Relaxed crystal structures

Y5CuTe4 (C2/m), relaxed in r2SCAN+rVV10:
{"group": "C2/m", "cell": {"a": 14.531, "b": 4.182, "c": 10.699, "beta": 120.47}, "sites": [["Y", "2c", 0, 0, 0.5], ["Y", "4i", 0.1838, 0, 0.2684], ["Y", "4i", 0.5825, 0, 0.9094], ["Cu", "2a", 0, 0, 0], ["Te", "4i", 0.1925, 0, 0.806], ["Te", "4i", 0.3889, 0, 0.5845]]}

BiSb3Te3 (R3m), relaxed in r2SCAN+rVV10:
{"group": "R3m", "cell": {"a": 4.341, "c": 42.335}, "sites": [["Bi", "3a", 0, 0, 0.7159], ["Sb", "3a", 0, 0, 0.1523], ["Sb", "3a", 0, 0, 0.8547], ["Sb", "3a", 0, 0, 0.2879], ["Te", "3a", 0, 0, 0.0008], ["Te", "3a", 0, 0, 0.4241], ["Te", "3a", 0, 0, 0.582]]}
